Relaxed structures: Ibam SiSe2(010) on F-43m ScNiBi(110)

3 cells of SiSe2(010) on 4 of ScNiBi(110), with [100] along [001]; the film is strained by +3.1% and −0.2% in the plane and −2.3% along its normal. The learned potential PET-MAD placed the film on the substrate, for up to three pairs of terminations. DFT then relaxed up to 6 Å on each side of the interface, with the rest of the substrate held and the rest of the film rigid, and the same atoms of each slab alone.

The interface (44 Bi, 44 Ni, 44 Sc, 48 Se and 24 Si atoms), relaxed in r2SCAN+rVV10:
204
Lattice="0 6.1952 0 -17.5228 0 0 0 0 56" pbc="T T F"
Bi -13.141 3.163 7.428
Bi -8.761 3.163 7.428
Bi -4.38 3.163 7.428
Bi 0.001 3.163 7.428
Sc -13.145 0.108 7.734
Sc -8.765 0.108 7.734
Sc -4.384 0.108 7.734
Sc -0.003 0.108 7.734
Ni -15.332 1.647 7.805
Ni -10.951 1.647 7.805
Ni -6.57 1.647 7.805
Ni -2.189 1.647 7.805
Sc -15.33 3.093 9.752
Sc -10.95 3.093 9.752
Sc -6.569 3.093 9.752
Sc -2.188 3.093 9.752
Ni -13.142 4.637 9.795
Ni -8.761 4.637 9.795
Ni -4.38 4.637 9.795
Ni 0 4.637 9.795
Bi -15.335 6.178 9.832
Bi -10.954 6.178 9.832
Bi -6.574 6.178 9.832
Bi -2.193 6.178 9.832
Sc -13.142 0.001 11.998
Sc -8.761 0.001 11.998
Sc -4.381 0.001 11.998
Sc 0 0.001 11.998
Ni -15.331 1.552 12.003
Ni -10.951 1.552 12.003
Ni -6.57 1.552 12.003
Ni -2.189 1.552 12.003
Bi -13.142 3.099 11.985
Bi -8.761 3.099 11.985
Bi -4.381 3.099 11.985
Bi 0 3.099 11.985
Bi -15.332 0 14.169
Bi -10.952 0 14.169
Bi -6.571 0 14.169
Bi -2.19 0 14.169
Sc -15.332 3.098 14.169
Sc -10.952 3.098 14.169
Sc -6.571 3.098 14.169
Sc -2.19 3.098 14.169
Ni -13.142 4.646 14.169
Ni -8.761 4.646 14.169
Ni -4.381 4.646 14.169
Ni 0 4.646 14.169
Sc -13.142 0 16.359
Sc -8.761 0 16.359
Sc -4.381 0 16.359
Sc 0 0 16.359
Ni -15.332 1.549 16.359
Ni -10.952 1.549 16.359
Ni -6.571 1.549 16.359
Ni -2.19 1.549 16.359
Bi -13.142 3.098 16.359
Bi -8.761 3.098 16.359
Bi -4.381 3.098 16.359
Bi 0 3.098 16.359
Bi -15.332 0 18.549
Bi -10.952 0 18.549
Bi -6.571 0 18.549
Bi -2.19 0 18.549
Sc -15.332 3.098 18.549
Sc -10.952 3.098 18.549
Sc -6.571 3.098 18.549
Sc -2.19 3.098 18.549
Ni -13.142 4.646 18.549
Ni -8.761 4.646 18.549
Ni -4.381 4.646 18.549
Ni 0 4.646 18.549
Sc -13.142 0 20.74
Sc -8.761 0 20.74
Sc -4.381 0 20.74
Sc 0 0 20.74
Ni -15.332 1.549 20.74
Ni -10.952 1.549 20.74
Ni -6.571 1.549 20.74
Ni -2.19 1.549 20.74
Bi -13.142 3.098 20.74
Bi -8.761 3.098 20.74
Bi -4.381 3.098 20.74
Bi 0 3.098 20.74
Bi -15.332 0 22.93
Bi -10.952 0 22.93
Bi -6.571 0 22.93
Bi -2.19 0 22.93
Sc -15.332 3.098 22.93
Sc -10.952 3.098 22.93
Sc -6.571 3.098 22.93
Sc -2.19 3.098 22.93
Ni -13.142 4.646 22.93
Ni -8.761 4.646 22.93
Ni -4.381 4.646 22.93
Ni 0 4.646 22.93
Sc -13.105 0.007 25.122
Sc -4.418 0.006 25.122
Sc 0 0 25.1
Ni -10.945 1.542 25.138
Ni -6.579 1.542 25.137
Ni -15.315 1.553 25.076
Ni -2.209 1.552 25.076
Bi -13.128 3.108 25.114
Bi -8.762 3.116 25.143
Bi -4.396 3.108 25.114
Bi -0.001 3.079 25.099
Sc -8.762 0.018 25.163
Ni -0.001 4.643 27.235
Bi -15.274 6.192 27.23
Bi -2.251 6.191 27.23
Sc -15.29 3.104 27.29
Sc -2.234 3.103 27.29
Ni -13.129 4.64 27.331
Ni -4.396 4.639 27.332
Ni -8.762 4.675 27.324
Sc -10.996 3.08 27.363
Sc -6.528 3.079 27.363
Bi -10.97 6.188 27.389
Bi -6.554 6.187 27.389
Ni -15.359 1.547 29.345
Ni -2.167 1.545 29.345
Sc -0.002 6.194 29.277
Bi -8.761 3.043 29.395
Bi -0.002 3.014 29.364
Ni -10.955 1.507 29.563
Ni -6.571 1.505 29.562
Bi -13.207 3.128 29.587
Bi -4.319 3.126 29.587
Sc -8.763 6.185 29.651
Sc -13.165 6.172 29.779
Sc -4.362 6.168 29.783
Se -15.614 6.009 31.024
Se -1.913 6.006 31.023
Se -11.076 1.645 31.913
Se -6.444 1.631 31.912
Se -8.771 4.899 32.183
Si -4.606 0.14 32.572
Si -12.922 0.167 32.565
Se -0.01 2.693 32.711
Si -16.111 0.937 32.995
Si -1.417 0.926 32.999
Si -10.164 0.128 33.37
Si -7.368 0.12 33.368
Se -14.19 1.608 33.928
Se -3.34 1.577 33.94
Se -17.518 5.765 34.192
Se -11.806 5.11 34.252
Se -5.736 5.092 34.255
Se -8.762 1.302 34.736
Se -11.688 2.052 36.729
Se -5.847 2.052 36.729
Se -0.006 2.052 36.729
Se -14.608 4.645 36.729
Se -8.767 4.645 36.729
Se -2.926 4.645 36.729
Si -16.068 3.347 37.911
Si -10.227 3.347 37.911
Si -4.386 3.347 37.911
Si -13.147 3.351 37.911
Si -7.306 3.351 37.911
Si -1.465 3.351 37.911
Se -14.607 2.053 39.094
Se -8.766 2.053 39.094
Se -2.925 2.053 39.094
Se -11.686 4.646 39.093
Se -5.845 4.646 39.093
Se -0.004 4.646 39.093
Se -11.687 1.548 41.437
Se -5.847 1.548 41.437
Se -0.006 1.548 41.437
Se -14.608 5.15 41.437
Se -8.767 5.15 41.437
Se -2.926 5.15 41.437
Si -13.147 0.25 42.619
Si -7.306 0.25 42.619
Si -1.465 0.25 42.619
Si -16.067 0.253 42.62
Si -10.226 0.253 42.62
Si -4.386 0.253 42.62
Se -14.606 1.548 43.801
Se -8.765 1.548 43.801
Se -2.924 1.548 43.801
Se -11.686 5.151 43.802
Se -5.845 5.151 43.802
Se -0.004 5.151 43.802
Se -11.686 2.075 46.168
Se -5.845 2.075 46.168
Se -0.004 2.075 46.168
Se -14.608 4.633 46.168
Se -8.767 4.633 46.168
Se -2.926 4.633 46.168
Si -16.069 3.354 47.365
Si -13.149 3.355 47.367
Si -10.228 3.354 47.365
Si -7.308 3.355 47.367
Si -4.387 3.354 47.365
Si -1.467 3.355 47.367
Se -14.61 2.095 48.578
Se -8.769 2.095 48.578
Se -2.928 2.095 48.578
Se -11.688 4.615 48.576
Se -5.847 4.615 48.576
Se -0.006 4.615 48.576

The strained slab of Ibam SiSe2(010) alone (48 Se and 24 Si atoms), relaxed in r2SCAN+rVV10:
72
Lattice="0 6.1952 0 -17.5228 0 0 0 0 30.24" pbc="T T F"
Se -11.687 1.597 6.811
Se -5.849 1.593 6.808
Se -0.008 1.6 6.814
Se -14.609 5.274 6.807
Se -8.767 5.268 6.809
Se -2.924 5.271 6.808
Si -16.069 0.338 8.02
Si -13.148 0.337 8.021
Si -10.228 0.333 8.02
Si -7.307 0.332 8.021
Si -4.387 0.333 8.018
Si -1.466 0.336 8.022
Se -14.608 1.615 9.219
Se -8.767 1.611 9.218
Se -2.929 1.612 9.218
Se -11.688 5.25 9.218
Se -5.844 5.247 9.216
Se -0.004 5.251 9.218
Se -11.688 2.134 11.584
Se -5.847 2.134 11.584
Se -0.006 2.134 11.584
Se -14.608 4.727 11.584
Se -8.767 4.727 11.584
Se -2.926 4.727 11.584
Si -16.068 3.429 12.766
Si -13.147 3.433 12.766
Si -10.227 3.429 12.766
Si -7.306 3.433 12.766
Si -4.386 3.429 12.766
Si -1.465 3.433 12.766
Se -14.607 2.135 13.949
Se -8.766 2.135 13.949
Se -2.925 2.135 13.949
Se -11.686 4.727 13.948
Se -5.845 4.727 13.948
Se -0.004 4.727 13.948
Se -11.687 1.629 16.292
Se -5.847 1.629 16.292
Se -0.006 1.629 16.292
Se -14.608 5.231 16.292
Se -8.767 5.231 16.292
Se -2.926 5.231 16.292
Si -16.067 0.335 17.474
Si -13.147 0.331 17.474
Si -10.226 0.335 17.474
Si -7.306 0.331 17.474
Si -4.386 0.335 17.474
Si -1.465 0.331 17.474
Se -14.606 1.63 18.656
Se -8.765 1.63 18.656
Se -2.924 1.63 18.656
Se -11.686 5.232 18.657
Se -5.845 5.232 18.657
Se -0.004 5.232 18.657
Se -11.686 2.156 21.023
Se -5.845 2.156 21.023
Se -0.004 2.156 21.023
Se -14.608 4.714 21.023
Se -8.767 4.714 21.023
Se -2.926 4.714 21.023
Si -16.069 3.435 22.22
Si -13.149 3.437 22.222
Si -10.228 3.435 22.22
Si -7.308 3.437 22.222
Si -4.387 3.435 22.22
Si -1.467 3.437 22.222
Se -14.61 2.177 23.433
Se -8.769 2.177 23.433
Se -2.928 2.177 23.433
Se -11.688 4.696 23.431
Se -5.847 4.696 23.431
Se -0.006 4.696 23.431
